Relaxed structures: Immm Li2PdO2(001) on P63mc ZnO(10-10)

6 cells of Li2PdO2(001) on 4 of ZnO(10-10), with [100] along [1-21-3]; the film is strained by +4.1% and −3.5% in the plane and −0.3% along its normal. The learned potential PET-MAD placed the film on the substrate, for up to three pairs of terminations. DFT then relaxed up to 6 Å on each side of the interface, with the rest of the substrate held and the rest of the film rigid, and the same atoms of each slab alone.

The interface (60 Li, 124 O, 30 Pd and 64 Zn atoms), relaxed in r2SCAN+rVV10:
278
Lattice="3.232 5.2019 0 -9.6961 5.2019 0 0 0 57.6" pbc="T T F"
O -4.851 3.217 6.985
O -1.619 3.217 6.985
O 1.613 3.217 6.985
O -4.851 8.418 6.985
Zn -8.087 5.027 7.309
Zn -4.855 5.027 7.309
Zn -1.623 5.027 7.309
Zn 1.609 5.027 7.309
Zn -3.235 2.608 7.787
Zn -0.003 2.608 7.787
Zn -6.467 7.81 7.787
Zn -3.235 7.809 7.787
O -0.007 0.644 7.914
O -6.471 5.846 7.914
O -3.239 5.846 7.914
O -0.007 5.846 7.914
O -3.233 3.235 9.743
O -0.001 3.235 9.743
O -6.465 8.436 9.743
O -3.233 8.436 9.743
Zn -6.466 5.194 9.816
Zn -3.233 5.194 9.816
Zn -0.001 5.194 9.816
Zn -6.466 10.396 9.816
Zn -4.849 2.624 10.661
Zn -1.617 2.625 10.661
Zn 1.615 2.624 10.661
O -8.081 5.846 10.693
O -4.849 5.846 10.693
O -1.617 5.846 10.693
O 1.615 5.846 10.693
Zn -4.849 7.826 10.661
O -4.848 3.228 12.547
O -1.616 3.228 12.547
O 1.616 3.228 12.547
Zn -8.08 5.204 12.547
Zn -4.848 5.204 12.547
Zn -1.616 5.204 12.547
Zn 1.616 5.204 12.547
O -4.848 8.43 12.547
O 0 0.627 13.48
Zn -3.232 2.603 13.48
Zn 0 2.603 13.48
O -6.464 5.829 13.48
O -3.232 5.829 13.48
O 0 5.829 13.48
Zn -6.464 7.805 13.48
Zn -3.232 7.805 13.48
Zn 0 0.002 15.346
O -3.232 3.228 15.346
O 0 3.228 15.346
Zn -6.464 5.204 15.346
Zn -3.232 5.204 15.346
Zn 0 5.204 15.346
O -6.464 8.43 15.346
O -3.232 8.43 15.346
Zn -4.848 2.603 16.279
Zn -1.616 2.603 16.279
Zn 1.616 2.603 16.279
O -8.08 5.829 16.279
O -4.848 5.829 16.279
O -1.616 5.829 16.279
O 1.616 5.829 16.279
Zn -4.848 7.805 16.279
O -4.848 3.228 18.145
O -1.616 3.228 18.145
O 1.616 3.228 18.145
Zn -8.08 5.204 18.145
Zn -4.848 5.204 18.145
Zn -1.616 5.204 18.145
Zn 1.616 5.204 18.145
O -4.848 8.43 18.145
O 0 0.627 19.078
Zn -3.232 2.603 19.078
Zn 0 2.603 19.078
O -6.464 5.829 19.078
O -3.232 5.829 19.078
O 0 5.829 19.078
Zn -6.464 7.805 19.078
Zn -3.232 7.805 19.078
Zn 0 0.002 20.944
O -3.232 3.228 20.944
O 0 3.228 20.944
Zn -6.464 5.204 20.944
Zn -3.232 5.204 20.944
Zn 0 5.204 20.944
O -6.464 8.43 20.944
O -3.232 8.43 20.944
Zn -4.848 2.603 21.877
Zn -1.616 2.603 21.877
Zn 1.616 2.603 21.877
O -8.08 5.829 21.877
O -4.848 5.829 21.877
O -1.616 5.829 21.877
O 1.616 5.829 21.877
Zn -4.848 7.805 21.877
O -1.587 3.227 23.745
O 1.713 3.197 23.745
O -4.952 3.268 23.726
Zn -1.674 5.204 23.722
Zn 1.698 5.162 23.696
Zn -8.028 5.172 23.765
Zn -4.889 5.251 23.763
O -4.848 8.395 23.803
O 0.026 5.864 24.413
Zn 0.086 2.527 24.529
Zn -3.306 2.61 24.476
O 0.029 0.586 24.674
O -3.253 5.847 24.663
O -6.463 5.791 24.802
Zn -6.438 7.776 24.811
Zn -3.243 7.819 24.808
Zn 0.105 5.217 26.218
O -3.335 3.196 26.365
O 0.09 3.267 26.39
Zn -3.233 5.164 26.53
Zn 0.007 0.074 26.627
Zn -1.605 2.573 26.736
Zn -6.503 5.122 26.728
O -6.449 8.479 26.698
O -3.227 8.285 26.789
O -1.48 5.62 27.191
O 1.522 5.971 27.266
O -8.085 5.998 27.413
Zn -1.466 7.501 27.46
Zn 1.538 2.721 27.577
O -4.786 5.592 27.591
Zn -4.942 7.586 27.55
Li -0.751 4.655 28.777
Li -2.202 1.502 29.045
Li -5.211 4.164 29.023
Li -8.453 5.487 29.147
Li -3.844 6.156 29.233
O -3.911 2.665 29.365
O 1.086 3.608 29.396
O -0.46 1.052 29.575
O -6.899 4.553 29.624
O -2.286 5.289 29.583
O -5.315 7.318 29.559
Li -6.932 8.093 29.883
Pd 0.289 2.351 30.849
Pd -3.054 3.988 30.832
Pd 1.896 4.977 30.831
Pd -1.432 6.592 30.827
Pd -6.109 5.886 30.902
Pd -4.476 8.512 30.946
O -0.534 1.044 32.22
O -3.81 2.675 32.205
O 1.105 3.673 32.211
O -2.205 5.284 32.211
O -6.899 4.612 32.285
O -5.353 7.187 32.281
Li -2.167 1.894 32.703
Li -5.348 3.637 32.721
Li -0.538 4.501 32.676
Li -8.586 5.402 32.705
Li -3.76 6.245 32.716
Li -6.988 8.006 32.775
Li 0.281 2.362 33.574
Li -2.955 4.053 33.567
Li 1.892 4.952 33.577
Li -6.16 5.837 33.631
Li -1.338 6.663 33.565
Li -4.557 8.422 33.634
O -1.333 3.209 34.07
O -4.549 4.939 34.08
O 0.279 5.81 34.074
O -7.807 6.694 34.078
O -2.94 7.542 34.074
O -6.183 9.297 34.078
Pd -2.139 1.913 35.435
Pd -5.371 3.647 35.435
Pd -0.523 4.514 35.435
Pd -8.603 5.381 35.435
Pd -3.755 6.248 35.435
Pd -6.987 7.982 35.435
O -1.33 3.213 36.799
O -4.562 4.947 36.799
O 0.286 5.815 36.799
O -7.794 6.681 36.799
O -2.946 7.548 36.799
O -6.178 9.282 36.799
Li 0.285 2.346 37.267
Li -2.947 4.08 37.267
Li 1.901 4.947 37.267
Li -6.179 5.814 37.267
Li -1.331 6.681 37.267
Li -4.563 8.415 37.267
Li -2.14 1.914 38.171
Li -5.372 3.648 38.171
Li -0.524 4.515 38.171
Li -8.604 5.381 38.171
Li -3.756 6.248 38.171
Li -6.988 7.982 38.171
O -0.524 1.046 38.637
O -3.756 2.78 38.637
O 1.092 3.647 38.637
O -6.988 4.514 38.637
O -2.14 5.381 38.637
O -5.372 7.115 38.637
Pd 0.285 2.347 40.002
Pd -2.947 4.081 40.002
Pd 1.901 4.948 40.002
Pd -6.179 5.815 40.002
Pd -1.331 6.682 40.002
Pd -4.563 8.415 40.002
O -0.522 1.046 41.366
O -3.754 2.78 41.366
O 1.094 3.647 41.366
O -6.986 4.514 41.366
O -2.138 5.381 41.366
O -5.37 7.115 41.366
Li -2.139 1.913 41.833
Li -5.371 3.647 41.833
Li -0.523 4.514 41.833
Li -8.603 5.381 41.833
Li -3.755 6.248 41.833
Li -6.987 7.981 41.833
Li 0.284 2.347 42.737
Li -2.948 4.081 42.737
Li 1.901 4.948 42.737
Li -6.18 5.815 42.737
Li -1.332 6.682 42.737
Li -4.564 8.416 42.737
O -1.332 3.214 43.203
O -4.564 4.947 43.203
O 0.284 5.814 43.203
O -7.796 6.681 43.203
O -2.948 7.548 43.203
O -6.18 9.282 43.203
Pd -2.139 1.913 44.568
Pd -5.371 3.647 44.568
Pd -0.523 4.514 44.568
Pd -8.603 5.381 44.568
Pd -3.755 6.248 44.568
Pd -6.987 7.982 44.568
O -1.327 3.212 45.926
O -4.559 4.946 45.926
O 0.289 5.813 45.926
O -7.791 6.68 45.926
O -2.943 7.547 45.926
O -6.175 9.281 45.926
Li 0.288 2.345 46.399
Li -2.944 4.078 46.399
Li 1.904 4.945 46.399
Li -6.176 5.812 46.399
Li -1.328 6.679 46.399
Li -4.56 8.413 46.399
Li -2.137 1.909 47.274
Li -5.369 3.643 47.274
Li -0.521 4.51 47.274
Li -8.601 5.377 47.274
Li -3.753 6.244 47.274
Li -6.985 7.978 47.274
O -0.519 1.044 47.76
O -3.752 2.778 47.76
O 1.097 3.645 47.76
O -6.984 4.512 47.76
O -2.136 5.379 47.76
O -5.368 7.113 47.76
Pd 0.291 2.345 49.134
Pd -2.941 4.079 49.134
Pd 1.907 4.946 49.134
Pd -6.173 5.813 49.134
Pd -1.325 6.68 49.134
Pd -4.557 8.414 49.134
O -0.515 1.042 50.466
O -3.747 2.776 50.466
O 1.101 3.643 50.466
O -6.979 4.51 50.466
O -2.131 5.377 50.466
O -5.364 7.111 50.466
Li -2.138 1.9 50.634
Li -5.37 3.634 50.634
Li -0.522 4.501 50.634
Li -8.602 5.368 50.634
Li -3.754 6.235 50.634
Li -6.986 7.969 50.634

The strained slab of Immm Li2PdO2(001) alone (60 Li, 60 O and 30 Pd atoms), relaxed in r2SCAN+rVV10:
150
Lattice="3.232 5.2019 0 -9.6961 5.2019 0 0 0 34.56" pbc="T T F"
Li -2.13 1.9 6.622
Li -5.366 3.626 6.625
Li -0.514 4.501 6.625
Li -8.594 5.368 6.622
Li -3.75 6.227 6.622
Li -6.978 7.969 6.624
O -0.512 1.037 6.808
O -3.744 2.772 6.808
O 1.104 3.638 6.809
O -6.976 4.506 6.808
O -2.128 5.373 6.81
O -5.36 7.106 6.809
Pd 0.296 2.337 8.149
Pd -2.936 4.072 8.149
Pd 1.912 4.939 8.149
Pd -6.168 5.806 8.149
Pd -1.32 6.673 8.149
Pd -4.552 8.407 8.149
O -0.513 1.038 9.522
O -3.744 2.772 9.523
O 1.103 3.638 9.521
O -6.977 4.506 9.522
O -2.128 5.373 9.522
O -5.361 7.107 9.521
Li -2.128 1.906 10.012
Li -5.361 3.639 10.012
Li -0.512 4.507 10.011
Li -8.592 5.373 10.012
Li -3.744 6.24 10.011
Li -6.977 7.974 10.012
Li 0.296 2.341 10.874
Li -2.937 4.072 10.874
Li 1.912 4.941 10.874
Li -6.169 5.806 10.874
Li -1.322 6.673 10.875
Li -4.554 8.407 10.874
O -1.321 3.205 11.357
O -4.554 4.939 11.357
O 0.295 5.806 11.357
O -7.786 6.673 11.357
O -2.938 7.54 11.357
O -6.17 9.274 11.357
Pd -2.131 1.905 12.717
Pd -5.363 3.639 12.717
Pd -0.515 4.506 12.717
Pd -8.595 5.373 12.717
Pd -3.747 6.24 12.717
Pd -6.979 7.974 12.717
O -1.321 3.206 14.081
O -4.553 4.94 14.081
O 0.295 5.807 14.081
O -7.785 6.674 14.081
O -2.937 7.541 14.081
O -6.169 9.275 14.081
Li 0.293 2.338 14.548
Li -2.939 4.072 14.548
Li 1.909 4.939 14.548
Li -6.171 5.806 14.548
Li -1.323 6.673 14.548
Li -4.555 8.407 14.548
Li -2.131 1.906 15.453
Li -5.363 3.64 15.453
Li -0.515 4.507 15.453
Li -8.595 5.374 15.453
Li -3.747 6.241 15.453
Li -6.979 7.975 15.453
O -0.516 1.038 15.919
O -3.748 2.772 15.919
O 1.1 3.639 15.919
O -6.98 4.506 15.919
O -2.132 5.373 15.919
O -5.364 7.107 15.919
Pd 0.293 2.339 17.283
Pd -2.939 4.073 17.283
Pd 1.909 4.94 17.283
Pd -6.171 5.807 17.283
Pd -1.323 6.674 17.283
Pd -4.555 8.408 17.283
O -0.514 1.038 18.647
O -3.745 2.772 18.647
O 1.103 3.639 18.647
O -6.977 4.506 18.647
O -2.129 5.373 18.647
O -5.361 7.107 18.647
Li -2.131 1.905 19.114
Li -5.363 3.639 19.114
Li -0.515 4.506 19.114
Li -8.595 5.373 19.114
Li -3.747 6.24 19.114
Li -6.979 7.974 19.114
Li 0.293 2.339 20.019
Li -2.939 4.073 20.019
Li 1.909 4.94 20.019
Li -6.171 5.807 20.019
Li -1.323 6.674 20.019
Li -4.555 8.408 20.019
O -1.324 3.206 20.485
O -4.556 4.94 20.485
O 0.292 5.807 20.485
O -7.788 6.674 20.485
O -2.94 7.541 20.485
O -6.172 9.275 20.485
Pd -2.131 1.905 21.849
Pd -5.363 3.639 21.849
Pd -0.515 4.506 21.849
Pd -8.595 5.373 21.849
Pd -3.747 6.24 21.849
Pd -6.979 7.974 21.849
O -1.319 3.204 23.208
O -4.551 4.938 23.208
O 0.297 5.805 23.208
O -7.783 6.672 23.208
O -2.935 7.539 23.208
O -6.167 9.273 23.208
Li 0.296 2.337 23.681
Li -2.936 4.071 23.681
Li 1.912 4.938 23.681
Li -6.168 5.805 23.681
Li -1.32 6.672 23.681
Li -4.552 8.406 23.681
Li -2.129 1.901 24.555
Li -5.361 3.635 24.555
Li -0.513 4.502 24.555
Li -8.593 5.369 24.555
Li -3.745 6.236 24.555
Li -6.977 7.97 24.555
O -0.511 1.037 25.041
O -3.743 2.771 25.041
O 1.105 3.638 25.041
O -6.975 4.505 25.041
O -2.127 5.372 25.041
O -5.359 7.106 25.041
Pd 0.299 2.337 26.416
Pd -2.933 4.071 26.416
Pd 1.915 4.938 26.416
Pd -6.165 5.805 26.416
Pd -1.317 6.672 26.416
Pd -4.549 8.406 26.416
O -0.507 1.034 27.748
O -3.739 2.768 27.748
O 1.109 3.635 27.748
O -6.971 4.502 27.748
O -2.123 5.369 27.748
O -5.355 7.103 27.748
Li -2.13 1.892 27.915
Li -5.362 3.626 27.915
Li -0.514 4.493 27.915
Li -8.594 5.36 27.915
Li -3.746 6.227 27.915
Li -6.978 7.961 27.915
